Relaxed structures from a DFT study of these cases:
- dichlorobis(cyclopentadienyl)hafnium adsorbed on hydroxylated monoclinic ZrO2(-111), with 4.5 bridging OH per nm²
- the reaction HfCp2Cl2 → Hf(C5H5)2Cl* + Cl* (HfCp2Cl2 = dichlorobis(cyclopentadienyl)hafnium) on hydroxylated monoclinic ZrO2(-111), with 4.5 bridging OH per nm²
- the reaction O-H* + HfCp2Cl2 → O-Hf(C5H5)Cl2* + CpH (HfCp2Cl2 = dichlorobis(cyclopentadienyl)hafnium) on hydroxylated monoclinic ZrO2(-111), with 4.5 bridging OH per nm²
- the reaction O-H* + HfCp2Cl2 → O-Hf(C5H5)2Cl* + HCl (HfCp2Cl2 = dichlorobis(cyclopentadienyl)hafnium) on hydroxylated monoclinic ZrO2(-111), with 4.5 bridging OH per nm²

They can include metastable forms and reference structures, such as a clean host or a free molecule. Learned potentials proposed many of the starting structures, and made any amorphous part.

A slab (C10Cl2H22HfO78Zr36), relaxed in r2SCAN+rVV10 with the first 45 atoms held:
149
Lattice="11.9703 0 0 -4.9808 11.1149 0 0 0 32.5" pbc="T T F"
H 0.136 2.003 6.001
H 6.455 5.707 6.001
H 0.808 9.414 6
H 7.439 2.71 6.131
H 1.79 6.416 6.131
H -3.862 10.115 6.135
O -0.314 2.757 6.399
O 6.005 6.461 6.4
O 0.357 10.167 6.4
O 7.946 3.331 6.665
O 2.297 7.037 6.664
O -3.355 10.739 6.665
O 10.665 0.424 7.316
O 5.014 4.129 7.315
O -0.636 7.834 7.316
O 4.15 0.677 7.63
O 8.146 0.699 7.563
Zr 9.684 2.355 7.648
O -1.501 4.382 7.631
O 2.496 4.404 7.561
Zr 4.033 6.059 7.648
O -3.154 8.109 7.562
O 4.819 8.087 7.63
Zr -1.617 9.764 7.648
Zr 3.741 2.632 8.046
Zr -1.91 6.337 8.046
Zr 4.411 10.042 8.046
Zr 6.226 0.108 8.101
Zr 0.575 3.813 8.1
Zr 6.894 7.518 8.101
O 1.75 2.014 8.175
O 8.07 5.719 8.178
O 2.42 9.424 8.178
Zr 0.501 0.4 8.405
Zr 6.821 4.106 8.405
Zr 1.17 7.811 8.405
O 5.89 2.14 8.743
O 0.24 5.845 8.743
O 6.559 9.55 8.743
O -0.659 2.231 9.026
O 5.661 5.936 9.027
O 0.01 9.641 9.027
O 8.57 3.07 9.241
O 2.919 6.775 9.241
O -2.731 10.48 9.24
O 3.801 3.026 9.986
O -1.856 6.722 9.988
O 4.463 10.402 9.996
O 6.69 0.184 10.317
O 1.027 3.906 10.312
O 7.356 7.611 10.323
O 0.243 0.312 10.544
O 6.557 4.013 10.542
O 0.919 7.727 10.549
Zr 6.234 9.437 10.847
Zr 5.56 2.027 10.852
Zr -0.107 5.748 10.866
O 4.244 0.476 11
O -1.409 4.165 11.03
O 4.917 7.872 11.046
Zr 6.052 6.04 11.144
Zr -0.285 2.341 11.157
Zr 0.394 9.746 11.166
Zr -2.679 10.978 11.249
Zr 8.616 3.536 11.254
Zr 2.969 7.248 11.285
O 9.733 1.71 11.397
O 4.1 5.433 11.433
O -1.559 9.157 11.4
Zr 8.422 0.146 11.598
Zr 2.769 3.869 11.568
Zr -2.843 7.569 11.61
O 1.774 1.899 11.867
O 8.109 5.566 11.858
O 2.462 9.257 11.914
O 7.292 1.976 12.114
O 1.648 5.694 12.113
O -3.99 9.411 12.124
O 4.535 2.898 12.452
O -1.104 6.618 12.452
O 5.235 10.313 12.452
O -0.238 2.775 13.183
O 6.103 6.519 13.173
O 0.485 10.295 13.157
O 2.625 0.02 13.375
O 8.969 3.602 13.385
O 3.304 7.32 13.49
O 8.098 0.038 13.708
O 2.463 3.77 13.688
O -3.233 7.431 13.709
Zr 1.505 1.792 14.014
Zr 7.88 5.446 13.988
Zr 2.168 9.185 14.056
Zr 7.743 2.065 14.347
O 6.552 3.886 14.263
Zr -3.505 9.508 14.297
O 0.279 0.176 14.413
Zr 4.577 3.303 14.387
Zr 2.046 5.739 14.351
O 0.949 7.554 14.362
Zr 5.254 10.651 14.397
Zr -1.091 6.973 14.479
O -1.467 8.992 14.529
O 0.118 5.108 14.67
Zr 5.093 7.273 14.732
Zr -0.674 10.998 14.735
O 5.8 1.511 14.809
O 9.832 1.482 14.848
Zr -1.361 3.54 14.765
O 6.515 8.878 14.817
O 4.079 5.334 14.991
O 3.306 1.795 15.101
O -2.355 5.411 15.077
O 3.983 9.121 15.093
O 6.798 6.2 15.698
O 0.352 2.586 15.787
O 0.938 9.942 15.754
O 8.615 3.129 16.032
O -2.511 10.503 16.019
H 0.016 1.788 16.211
H 0.55 9.168 16.198
H 7.275 6.748 16.328
H 8.171 3.9 16.403
H 2.068 0.135 16.473
O 1.995 6.096 16.689
H 2.906 3.391 16.79
H 5.384 4.578 16.838
H 1.091 6.477 16.808
Cl -0.823 7.34 17.054
C 3.477 3.709 17.649
Cl 4.877 7.557 17.568
C 4.762 4.292 17.675
Hf 3.127 6.046 18.388
H 1.259 8.615 18.38
C 2.997 3.647 18.98
C 5.085 4.571 19.03
C 1.663 7.955 19.13
H 0.123 6.355 19.238
H 2.04 3.25 19.284
H 5.994 5.043 19.371
C 1.064 6.752 19.586
H 3.579 8.927 19.676
C 4.011 4.154 19.833
C 2.879 8.121 19.82
C 1.916 6.181 20.552
C 3.055 7.016 20.685
H 3.955 4.236 20.906
H 1.73 5.267 21.094
H 3.898 6.851 21.339

A slab (H12O78Zr36), relaxed in r2SCAN+rVV10 with the first 45 atoms held:
126
Lattice="11.9703 0 0 -4.9808 11.1149 0 0 0 32.5" pbc="T T F"
H 0.136 2.003 6.001
H 6.455 5.707 6.001
H 0.808 9.414 6
H 7.439 2.711 6.131
H 1.79 6.416 6.131
H -3.862 10.115 6.135
O -0.314 2.757 6.399
O 6.005 6.461 6.4
O 0.357 10.167 6.4
O 7.946 3.331 6.665
O 2.297 7.037 6.664
O -3.355 10.739 6.665
O 10.665 0.424 7.316
O 5.014 4.129 7.315
O -0.636 7.834 7.316
O 4.149 0.677 7.63
O 8.146 0.699 7.563
Zr 9.684 2.355 7.648
O -1.501 4.382 7.631
O 2.496 4.404 7.561
Zr 4.033 6.059 7.648
O -3.155 8.109 7.562
O 4.819 8.087 7.63
Zr -1.617 9.764 7.648
Zr 3.741 2.632 8.046
Zr -1.91 6.337 8.046
Zr 4.411 10.042 8.046
Zr 6.226 0.108 8.101
Zr 0.575 3.813 8.1
Zr 6.894 7.518 8.101
O 1.751 2.014 8.175
O 8.07 5.719 8.178
O 2.42 9.424 8.178
Zr 0.501 0.4 8.405
Zr 6.821 4.106 8.405
Zr 1.17 7.811 8.405
O 5.89 2.14 8.743
O 0.24 5.845 8.743
O 6.559 9.55 8.743
O -0.659 2.231 9.026
O 5.661 5.936 9.027
O 0.01 9.641 9.027
O 8.57 3.07 9.241
O 2.919 6.775 9.241
O -2.731 10.48 9.241
O 3.799 3.006 9.992
O -1.863 6.698 9.99
O 4.476 10.415 9.983
O 6.679 0.198 10.31
O 1.029 3.903 10.327
O 7.354 7.597 10.321
O 6.571 4.022 10.543
O 0.902 7.717 10.54
O 0.238 0.314 10.55
Zr 5.543 2.034 10.833
Zr -0.087 5.741 10.847
Zr 6.236 9.437 10.855
O 4.246 0.467 11.029
O 4.919 7.876 11.027
O -1.399 4.167 11.057
Zr -0.271 2.335 11.2
Zr 6.038 6.04 11.175
Zr 0.379 9.743 11.166
Zr 8.635 3.57 11.27
Zr 2.968 7.256 11.258
Zr -2.688 10.964 11.263
O 9.729 1.733 11.44
O 4.089 5.432 11.404
O -1.567 9.133 11.405
Zr 8.431 0.139 11.542
Zr 2.776 3.866 11.595
Zr -2.881 7.566 11.592
O 1.807 1.871 11.864
O 8.093 5.567 11.912
O 2.439 9.272 11.861
O 7.294 2.001 12.099
O 1.655 5.702 12.114
O -4.006 9.402 12.111
O -1.115 6.607 12.434
O 5.209 10.313 12.442
O 4.601 2.934 12.454
O -0.214 2.738 13.218
O 6.078 6.497 13.205
O 0.427 10.212 13.188
O 3.338 7.362 13.396
O -2.341 11.054 13.4
O 8.932 3.659 13.49
O 8.078 0.02 13.616
O 2.457 3.744 13.674
O -3.231 7.463 13.686
Zr 1.529 1.759 14.03
Zr 2.174 9.175 14.014
Zr 7.824 5.492 14.071
Zr 7.712 2.022 14.182
O 0.22 0.161 14.286
Zr 2.123 5.784 14.332
O 0.932 7.583 14.267
Zr -3.583 9.488 14.342
Zr 4.599 3.247 14.408
Zr -1.073 6.978 14.376
Zr 5.213 10.718 14.39
O 6.636 3.842 14.577
O 5.827 1.432 14.799
O 0.177 5.22 14.786
O 4.18 5.206 14.818
Zr 4.961 7.281 14.787
O -1.483 8.926 14.795
O 6.44 8.9 14.788
Zr -0.697 10.93 14.782
Zr -1.267 3.622 14.894
O 9.58 1.558 14.981
O 3.348 1.747 15.111
O -2.357 5.501 15.121
O 3.959 9.218 15.117
O 0.51 2.564 15.679
O 6.659 6.334 15.782
O 1.048 9.961 15.757
O 3.018 6.868 16.024
O -2.677 10.55 16.026
H 6.415 5.58 16.329
H 1.567 10.576 16.287
H 1.858 0.182 16.44
H 2.565 7.617 16.428
H 0.514 2.614 16.637
O 10.335 3.525 16.87
H 9.971 4.335 17.238

A slab (C5Cl2H16HfO78Zr36), relaxed in r2SCAN+rVV10 with the first 45 atoms held:
138
Lattice="11.9703 0 0 -4.9808 11.1149 0 0 0 32.5" pbc="T T F"
H 0.136 2.003 6.001
H 6.455 5.707 6.001
H 0.808 9.414 6
H 7.439 2.711 6.131
H 1.79 6.416 6.131
H -3.862 10.115 6.135
O -0.314 2.757 6.399
O 6.005 6.461 6.4
O 0.357 10.167 6.4
O 7.946 3.331 6.665
O 2.297 7.037 6.664
O -3.355 10.739 6.665
O 10.665 0.424 7.316
O 5.014 4.129 7.315
O -0.636 7.834 7.316
O 4.149 0.677 7.63
O 8.146 0.699 7.563
Zr 9.684 2.355 7.648
O -1.501 4.382 7.631
O 2.496 4.404 7.561
Zr 4.033 6.059 7.648
O -3.155 8.109 7.562
O 4.819 8.087 7.63
Zr -1.617 9.764 7.648
Zr 3.741 2.632 8.046
Zr -1.91 6.337 8.046
Zr 4.411 10.042 8.046
Zr 6.226 0.108 8.101
Zr 0.575 3.813 8.1
Zr 6.894 7.518 8.101
O 1.751 2.014 8.175
O 8.07 5.719 8.178
O 2.42 9.424 8.178
Zr 0.501 0.4 8.405
Zr 6.821 4.106 8.405
Zr 1.17 7.811 8.405
O 5.89 2.14 8.743
O 0.24 5.845 8.743
O 6.559 9.55 8.743
O -0.659 2.231 9.026
O 5.661 5.936 9.027
O 0.01 9.641 9.027
O 8.57 3.07 9.241
O 2.919 6.775 9.241
O -2.731 10.48 9.241
O 3.796 3.007 9.981
O -1.863 6.688 9.992
O 4.469 10.421 9.99
O 6.688 0.195 10.318
O 1.019 3.904 10.317
O 7.353 7.587 10.329
O 0.236 0.316 10.546
O 6.574 4.017 10.543
O 0.912 7.725 10.541
Zr 5.556 2.029 10.837
Zr -0.091 5.74 10.844
Zr 6.222 9.446 10.87
O 4.252 0.469 11.034
O 4.92 7.873 11.027
O -1.401 4.165 11.088
Zr -0.273 2.332 11.19
Zr 6.042 6.033 11.172
Zr 0.388 9.747 11.166
Zr -2.686 10.963 11.248
Zr 8.628 3.541 11.281
Zr 2.971 7.264 11.254
O 9.738 1.727 11.433
O 4.083 5.443 11.391
O -1.568 9.131 11.388
Zr 8.446 0.14 11.583
Zr 2.773 3.875 11.57
Zr -2.878 7.567 11.586
O 1.795 1.878 11.853
O 8.108 5.535 11.929
O 2.452 9.286 11.887
O 7.296 1.994 12.12
O 1.649 5.706 12.107
O -3.995 9.407 12.094
O 4.569 2.966 12.406
O -1.094 6.626 12.433
O 5.206 10.303 12.465
O -0.239 2.727 13.231
O 6.08 6.471 13.196
O 0.421 10.159 13.186
O 3.33 7.354 13.39
O -2.324 11.06 13.379
O 8.937 3.581 13.554
O 8.14 0.062 13.691
O 2.441 3.743 13.66
O -3.235 7.461 13.668
Zr 1.529 1.745 14.005
Zr 2.165 9.182 14.024
Zr 7.819 5.477 14.066
O 0.222 0.158 14.209
Zr 7.654 2.02 14.29
Zr 2.146 5.792 14.317
O 0.948 7.586 14.322
Zr -3.587 9.483 14.312
Zr 4.555 3.241 14.358
Zr -1.068 7.004 14.37
O 5.71 1.415 14.517
O 6.595 3.84 14.538
Zr 5.244 10.661 14.475
O 6.442 8.86 14.699
O 0.198 5.221 14.804
O 4.173 5.209 14.785
Zr 4.959 7.26 14.776
O -1.493 8.932 14.778
Zr -0.72 10.944 14.762
Zr -1.216 3.693 14.856
O 3.312 1.767 15.137
O -2.34 5.516 15.065
O 3.953 9.165 15.112
O 9.586 1.533 15.269
O 0.527 2.532 15.697
O 1.044 10.032 15.744
O 6.67 6.326 15.77
O 3.036 6.832 16.038
O -2.714 10.547 15.993
H 1.549 10.635 16.304
H 1.766 0.134 16.423
H 6.457 5.593 16.358
H 2.591 7.589 16.435
H 0.937 2.914 16.476
O 10.302 3.53 16.811
Cl 7.253 1.815 17.02
Cl 5.974 10.795 17.114
Hf 9.714 1.835 17.419
H -0.796 3.849 19.349
C 10.544 2.991 19.522
H 8.51 3.884 19.497
H 0.017 1.297 19.561
C 10.968 1.65 19.601
C 9.136 3.009 19.577
C 9.816 0.833 19.772
H 7.664 1.355 19.849
C 8.691 1.671 19.759
H 4.83 10.874 19.861

A slab (C5Cl2H16HfO78Zr36), relaxed in r2SCAN+rVV10 with the first 45 atoms held:
138
Lattice="11.9703 0 0 -4.9808 11.1149 0 0 0 32.5" pbc="T T F"
H 0.136 2.003 6.001
H 6.455 5.707 6.001
H 0.808 9.414 6
H 7.439 2.71 6.131
H 1.79 6.416 6.131
H -3.862 10.115 6.135
O -0.314 2.757 6.399
O 6.005 6.461 6.4
O 0.357 10.167 6.4
O 7.946 3.331 6.665
O 2.297 7.037 6.664
O -3.355 10.739 6.665
O 10.665 0.424 7.316
O 5.014 4.129 7.315
O -0.636 7.834 7.316
O 4.15 0.677 7.63
O 8.146 0.699 7.563
Zr 9.684 2.355 7.648
O -1.501 4.382 7.631
O 2.496 4.404 7.561
Zr 4.033 6.059 7.648
O -3.154 8.109 7.562
O 4.819 8.087 7.63
Zr -1.617 9.764 7.648
Zr 3.741 2.632 8.046
Zr -1.91 6.337 8.046
Zr 4.411 10.042 8.046
Zr 6.226 0.108 8.101
Zr 0.575 3.813 8.1
Zr 6.894 7.518 8.101
O 1.75 2.014 8.175
O 8.07 5.719 8.178
O 2.42 9.424 8.178
Zr 0.501 0.4 8.405
Zr 6.821 4.106 8.405
Zr 1.17 7.811 8.405
O 5.89 2.14 8.743
O 0.24 5.845 8.743
O 6.559 9.55 8.743
O -0.659 2.231 9.026
O 5.661 5.936 9.027
O 0.01 9.641 9.027
O 8.57 3.07 9.241
O 2.919 6.775 9.241
O -2.731 10.48 9.241
O 3.796 3.007 9.981
O -1.863 6.688 9.991
O 4.469 10.421 9.99
O 6.688 0.196 10.318
O 1.019 3.904 10.317
O 7.353 7.587 10.33
O 0.236 0.315 10.546
O 6.573 4.017 10.544
O 0.912 7.725 10.541
Zr 5.556 2.029 10.837
Zr -0.09 5.74 10.844
Zr 6.222 9.446 10.871
O 4.252 0.469 11.035
O 4.92 7.874 11.027
O -1.401 4.165 11.088
Zr -0.273 2.333 11.191
Zr 6.042 6.033 11.172
Zr 0.388 9.747 11.166
Zr -2.686 10.963 11.249
Zr 8.629 3.541 11.282
Zr 2.972 7.265 11.254
O 9.738 1.727 11.433
O 4.083 5.444 11.39
O -1.568 9.131 11.388
Zr 8.445 0.14 11.583
Zr 2.773 3.876 11.569
Zr -2.878 7.567 11.586
O 1.795 1.878 11.852
O 8.108 5.536 11.929
O 2.452 9.287 11.887
O 7.295 1.994 12.12
O 1.649 5.706 12.108
O -3.995 9.407 12.095
O 4.568 2.966 12.406
O -1.094 6.626 12.433
O 5.206 10.303 12.465
O -0.24 2.726 13.23
O 6.08 6.472 13.196
O 0.421 10.157 13.186
O 3.329 7.356 13.39
O -2.323 11.061 13.378
O 8.936 3.581 13.554
O 8.14 0.062 13.692
O 2.439 3.742 13.66
O -3.235 7.46 13.668
Zr 1.529 1.747 14.005
Zr 2.165 9.182 14.025
Zr 7.818 5.477 14.066
O 0.224 0.158 14.208
Zr 7.652 2.019 14.29
Zr 2.145 5.792 14.316
O 0.947 7.586 14.324
Zr -3.587 9.483 14.311
Zr 4.554 3.241 14.357
Zr -1.069 7.003 14.37
O 5.709 1.415 14.514
O 6.593 3.84 14.538
Zr 5.245 10.662 14.476
O 6.442 8.861 14.7
O 0.197 5.22 14.804
O 4.171 5.21 14.783
Zr 4.958 7.26 14.777
O -1.494 8.931 14.779
Zr -0.721 10.944 14.763
Zr -1.218 3.691 14.857
O 3.312 1.768 15.138
O -2.341 5.516 15.066
O 3.954 9.165 15.113
O 9.586 1.533 15.27
O 0.527 2.534 15.696
O 1.045 10.032 15.744
O 6.669 6.327 15.77
O 3.039 6.832 16.037
O -2.708 10.549 15.992
H 1.55 10.636 16.302
H 1.775 0.139 16.422
H 6.458 5.596 16.361
H 2.595 7.59 16.436
H 0.936 2.917 16.476
O 10.303 3.528 16.813
Cl 7.25 1.812 17.018
Cl 5.985 10.802 17.111
Hf 9.711 1.834 17.419
H -0.941 3.931 19.366
C 10.459 3.032 19.533
H 8.369 3.783 19.511
H 0.046 1.44 19.561
C 10.974 1.722 19.601
C 9.054 2.952 19.584
C 9.88 0.828 19.77
H 7.698 1.198 19.844
C 8.701 1.585 19.758
H 4.968 10.87 19.855

A slab (C10ClH21HfO78Zr36), relaxed in r2SCAN+rVV10 with the first 45 atoms held:
147
Lattice="11.9703 0 0 -4.9808 11.1149 0 0 0 32.5" pbc="T T F"
H 0.136 2.003 6.001
H 6.455 5.707 6.001
H 0.808 9.414 6
H 7.439 2.711 6.131
H 1.79 6.416 6.131
H -3.862 10.115 6.135
O -0.314 2.757 6.399
O 6.005 6.461 6.4
O 0.357 10.167 6.4
O 7.946 3.331 6.665
O 2.297 7.037 6.664
O -3.355 10.739 6.665
O 10.665 0.424 7.316
O 5.014 4.129 7.315
O -0.636 7.834 7.316
O 4.149 0.677 7.63
O 8.146 0.699 7.563
Zr 9.684 2.355 7.648
O -1.501 4.382 7.631
O 2.496 4.404 7.561
Zr 4.033 6.059 7.648
O -3.155 8.109 7.562
O 4.819 8.087 7.63
Zr -1.617 9.764 7.648
Zr 3.741 2.632 8.046
Zr -1.91 6.337 8.046
Zr 4.411 10.042 8.046
Zr 6.226 0.108 8.101
Zr 0.575 3.813 8.1
Zr 6.894 7.518 8.101
O 1.751 2.014 8.175
O 8.07 5.719 8.178
O 2.42 9.424 8.178
Zr 0.501 0.4 8.405
Zr 6.821 4.106 8.405
Zr 1.17 7.811 8.405
O 5.89 2.14 8.743
O 0.24 5.845 8.743
O 6.559 9.55 8.743
O -0.659 2.231 9.026
O 5.661 5.936 9.027
O 0.01 9.641 9.027
O 8.57 3.07 9.241
O 2.919 6.775 9.241
O -2.731 10.48 9.241
O 3.803 3.016 9.987
O -1.862 6.717 9.98
O 4.457 10.4 9.998
O 6.689 0.183 10.333
O 1.029 3.885 10.304
O 7.344 7.611 10.311
O 0.242 0.312 10.544
O 6.562 4.017 10.543
O 0.918 7.732 10.541
Zr -0.091 5.734 10.84
Zr 6.224 9.44 10.847
Zr 5.562 2.031 10.853
O 4.253 0.469 11.027
O -1.399 4.17 11.044
O 4.913 7.869 11.06
Zr -0.281 2.329 11.166
Zr 6.048 6.04 11.155
Zr 0.389 9.744 11.175
Zr 8.621 3.55 11.254
Zr 2.963 7.24 11.288
Zr -2.681 10.972 11.258
O 9.727 1.717 11.395
O 4.106 5.43 11.441
O -1.567 9.155 11.396
Zr 8.425 0.149 11.606
Zr 2.772 3.865 11.572
Zr -2.875 7.585 11.573
O 1.788 1.879 11.881
O 8.111 5.58 11.864
O 2.449 9.249 11.93
O 7.302 1.992 12.119
O 1.645 5.689 12.066
O -4.002 9.411 12.117
O 4.55 2.901 12.447
O -1.087 6.683 12.401
O 5.227 10.316 12.453
O -0.253 2.71 13.187
O 6.134 6.552 13.182
O 0.429 10.196 13.21
O 8.998 3.661 13.391
O -2.321 11.074 13.397
O 3.27 7.299 13.513
O 8.075 0.037 13.705
O 2.466 3.754 13.672
O -3.196 7.452 13.674
Zr 1.507 1.777 14.025
Zr 7.882 5.475 14.016
Zr 2.172 9.155 14.066
O 6.579 3.897 14.225
Zr 7.748 2.081 14.326
Zr -3.508 9.499 14.334
O 0.279 0.172 14.36
Zr 4.593 3.314 14.385
Zr 2.038 5.692 14.398
Zr -1.074 6.949 14.355
Zr 5.265 10.664 14.397
O 0.022 5.111 14.464
O 0.947 7.541 14.529
Zr 5.078 7.256 14.748
O 9.82 1.495 14.816
Zr -1.36 3.536 14.764
O -1.467 8.935 14.784
Zr -0.687 10.97 14.792
O 5.827 1.528 14.871
O 4.186 5.309 14.906
O 6.531 8.887 14.852
O 3.328 1.783 15.096
O 3.996 9.135 15.076
O -2.346 5.493 15.17
O 6.785 6.229 15.733
O 0.441 2.701 15.752
O 1.054 10.04 15.78
O 8.624 3.148 16.02
O -2.597 10.565 16.045
H 0.957 3.447 16.11
H 1.562 10.685 16.283
H 1.927 0.203 16.438
H 8.177 3.911 16.405
O 1.922 5.262 16.381
H 7.26 6.789 16.354
H 3.141 2.785 17.106
H 0.672 8.112 17.101
H 5.283 4.381 17.487
Cl 4.287 7.339 17.48
H -0.617 5.832 17.751
C 3.375 3.346 17.999
C 0.759 7.56 18.027
Hf 2.501 5.717 18.138
C 4.499 4.166 18.202
C 0.086 6.369 18.373
C 2.55 3.44 19.147
C 1.609 7.902 19.105
H 2.271 8.754 19.136
H 1.614 2.921 19.295
C 4.401 4.733 19.504
C 0.537 5.96 19.651
H 5.106 5.421 19.945
C 3.213 4.269 20.092
C 1.475 6.923 20.11
H 0.202 5.089 20.193
H 2.848 4.522 21.075
H 1.999 6.905 21.053

A slab (C10Cl2H22HfO78Zr36), relaxed in r2SCAN+rVV10 with the first 45 atoms held:
149
Lattice="11.9703 0 0 -4.9808 11.1149 0 0 0 32.5" pbc="T T F"
H 0.136 2.003 6.001
H 6.455 5.707 6.001
H 0.808 9.414 6
H 7.439 2.711 6.131
H 1.79 6.416 6.131
H -3.862 10.115 6.135
O -0.314 2.757 6.399
O 6.005 6.461 6.4
O 0.357 10.167 6.4
O 7.946 3.331 6.665
O 2.297 7.037 6.664
O -3.355 10.739 6.665
O 10.665 0.424 7.316
O 5.014 4.129 7.315
O -0.636 7.834 7.316
O 4.149 0.677 7.63
O 8.146 0.699 7.563
Zr 9.684 2.355 7.648
O -1.501 4.382 7.631
O 2.496 4.404 7.561
Zr 4.033 6.059 7.648
O -3.155 8.109 7.562
O 4.819 8.087 7.63
Zr -1.617 9.764 7.648
Zr 3.741 2.632 8.046
Zr -1.91 6.337 8.046
Zr 4.411 10.042 8.046
Zr 6.226 0.108 8.101
Zr 0.575 3.813 8.1
Zr 6.894 7.518 8.101
O 1.751 2.014 8.175
O 8.07 5.719 8.178
O 2.42 9.424 8.178
Zr 0.501 0.4 8.405
Zr 6.821 4.106 8.405
Zr 1.17 7.811 8.405
O 5.89 2.14 8.743
O 0.24 5.845 8.743
O 6.559 9.55 8.743
O -0.659 2.231 9.026
O 5.661 5.936 9.027
O 0.01 9.641 9.027
O 8.57 3.07 9.241
O 2.919 6.775 9.241
O -2.731 10.48 9.241
O 3.804 3.029 9.971
O -1.855 6.709 9.986
O 4.473 10.431 9.992
O 6.691 0.193 10.315
O 1.019 3.905 10.31
O 7.353 7.593 10.323
O 0.234 0.315 10.543
O 6.571 4.018 10.548
O 0.916 7.733 10.543
Zr 5.559 2.028 10.833
Zr -0.089 5.744 10.842
Zr 6.222 9.445 10.869
O 4.247 0.462 10.993
O 4.914 7.876 11.003
O -1.405 4.169 11.055
Zr -0.277 2.336 11.173
Zr 6.044 6.038 11.181
Zr 0.389 9.756 11.169
Zr -2.682 10.967 11.246
Zr 8.626 3.55 11.281
Zr 2.973 7.274 11.258
O 9.746 1.733 11.448
O 4.097 5.439 11.426
O -1.557 9.135 11.41
Zr 8.445 0.145 11.589
Zr 2.77 3.874 11.555
Zr -2.879 7.57 11.578
O 1.782 1.883 11.843
O 8.118 5.554 11.912
O 2.451 9.299 11.898
O 7.303 1.985 12.101
O 1.654 5.71 12.095
O -3.993 9.406 12.092
O 4.499 2.864 12.399
O -1.109 6.603 12.43
O 5.204 10.295 12.476
O -0.223 2.795 13.217
O 6.111 6.579 13.184
O 0.452 10.258 13.189
O 3.35 7.375 13.389
O -2.314 11.07 13.37
O 9.004 3.608 13.553
O 8.162 0.108 13.707
O 2.452 3.767 13.653
O -3.219 7.463 13.67
Zr 1.56 1.757 13.993
O 6.533 3.896 14.05
Zr 2.173 9.207 14.041
Zr 7.84 5.494 14.053
O 0.23 0.183 14.173
O 0.945 7.593 14.226
Zr 7.642 2.079 14.273
Zr 4.557 3.279 14.33
Zr 2.155 5.812 14.305
Zr -3.573 9.497 14.301
Zr -1.067 7.02 14.358
Zr 5.269 10.683 14.473
O 5.768 1.49 14.714
O -1.494 8.95 14.748
O 6.457 8.906 14.743
Zr -1.172 3.709 14.813
O 0.2 5.245 14.799
O 4.186 5.234 14.78
Zr 4.976 7.278 14.768
Zr -0.706 10.962 14.776
O 3.323 1.765 15.106
O -2.309 5.509 15.103
O 3.972 9.191 15.115
O 9.558 1.574 15.329
O 0.543 2.585 15.63
O 6.692 6.301 15.727
O 0.995 9.961 15.702
O 3.013 6.859 16.018
O -2.701 10.553 15.982
H 1.784 0.117 16.454
H 6.613 5.678 16.457
H 2.58 7.594 16.467
H 0.721 2.629 16.571
H 1.323 10.245 16.573
Cl 7.494 3.198 16.734
H 3.128 10.797 16.801
O -1.501 3.468 16.934
Cl 6.136 10.978 17.163
Hf 9.502 1.712 17.436
H 5.908 1.14 17.586
H -1.467 4.148 17.631
C 7.867 0.04 17.809
C 6.552 0.52 18.194
H 4.308 9.853 18.972
C 3.392 10.424 18.952
C 6.343 0.181 19.514
H 8.558 4.674 19.628
C 10.391 1.89 19.744
C 9.106 2.524 19.705
C -0.603 2.913 19.749
C 9.331 3.92 19.687
C -1.255 4.158 19.73
H -0.775 5.128 19.739
H 0.467 2.756 19.769
H 8.152 2.031 19.866
H 10.572 0.847 19.962
C 2.482 10.553 19.982
H 5.488 0.47 20.11
H 2.6 10.156 20.98
